Relaxed structures: Pm-3m CsCl(110) on Cmc21 ZrGeTe4(010)

2 cells of CsCl(110) on 1 of ZrGeTe4(010), with [001] along [100]; the film is strained by −2.4% and −4.2% in the plane and +2.4% along its normal. The learned potential PET-MAD placed the film on the substrate, for up to three pairs of terminations. DFT then relaxed up to 6 Å on each side of the interface, with the rest of the substrate held and the rest of the film rigid, and the same atoms of each slab alone.

The interface (14 Cl, 14 Cs, 6 Ge, 24 Te and 6 Zr atoms), relaxed in r2SCAN+rVV10:
64
Lattice="3.9951 0 0 0 11.0912 0 0 0 57.6" pbc="T T F"
Te 0.006 10.726 6.617
Te 0.002 2.08 7.855
Te 1.993 8.044 8.212
Zr 1.999 0.023 8.738
Te 1.996 4.697 9.857
Ge 3.994 7.691 9.973
Ge 1.997 2.131 10.657
Te 0.003 10.258 10.776
Zr 0 5.552 11.883
Te 0 2.52 12.401
Te 1.998 7.613 12.733
Te 1.998 5.219 14.066
Te 1.998 10.764 14.659
Te 1.998 2.068 15.992
Te 0 8.065 16.325
Zr 0 0.006 16.843
Te 0 4.695 17.976
Ge 1.998 7.665 18.075
Ge 0 2.119 18.778
Te 1.998 10.241 18.877
Zr 1.998 5.552 20.01
Te 1.998 2.52 20.529
Te 0 7.613 20.861
Te 0 5.219 22.194
Te 0 10.764 22.787
Te 0 2.068 24.12
Te 1.998 8.065 24.452
Zr 1.998 0.005 24.972
Te 2 4.673 26.098
Ge 0 7.672 26.199
Ge 1.999 2.112 26.932
Te 0 10.239 27
Zr 0.003 5.57 28.109
Te 0.001 2.51 28.698
Te 1.999 7.636 28.965
Te 2.002 5.231 30.271
Cs 0.019 0.674 33.014
Cl 2.017 3.438 33.177
Cl 2.016 9.03 33.213
Cs 0.016 6.312 33.35
Cl 2.021 0.722 36.071
Cs 0.024 3.461 36.115
Cs 0.023 9.072 36.136
Cl 2.02 6.26 36.179
Cs 0.026 0.722 39.088
Cl 2.024 3.495 39.088
Cs 0.026 6.268 39.088
Cl 2.024 9.041 39.088
Cl 2.024 0.722 42.052
Cs 0.026 3.495 42.052
Cl 2.024 6.268 42.052
Cs 0.026 9.041 42.052
Cs 0.026 0.722 45.017
Cl 2.024 3.495 45.017
Cs 0.026 6.268 45.017
Cl 2.024 9.041 45.017
Cl 2.024 0.727 48.013
Cs 0.033 3.501 47.994
Cl 2.024 6.272 48.013
Cs 0.033 9.046 47.994
Cl 2.024 3.494 50.929
Cl 2.024 9.039 50.929
Cs 0.029 0.722 50.953
Cs 0.029 6.267 50.953

The strained slab of Pm-3m CsCl(110) alone (14 Cl and 14 Cs atoms), relaxed in r2SCAN+rVV10:
28
Lattice="3.9951 0 0 0 11.0912 0 0 0 32" pbc="T T F"
Cs 0.04 0.747 7.093
Cl 2.032 3.518 7.124
Cs 0.04 6.285 7.109
Cl 2.035 9.062 7.115
Cl 2.029 0.74 10.034
Cl 2.032 6.286 10.045
Cs 0.034 3.514 10.059
Cs 0.035 9.056 10.058
Cs 0.039 0.741 13.042
Cl 2.036 3.513 13.042
Cs 0.039 6.286 13.042
Cl 2.036 9.059 13.042
Cl 2.036 0.741 16.006
Cs 0.039 3.513 16.006
Cl 2.036 6.286 16.006
Cs 0.039 9.059 16.006
Cs 0.039 0.741 18.971
Cl 2.036 3.513 18.971
Cs 0.039 6.286 18.971
Cl 2.036 9.059 18.971
Cs 0.045 3.519 21.948
Cs 0.045 9.064 21.948
Cl 2.036 0.745 21.968
Cl 2.036 6.29 21.968
Cs 0.041 0.74 24.907
Cl 2.036 3.512 24.883
Cs 0.041 6.286 24.907
Cl 2.036 9.057 24.883
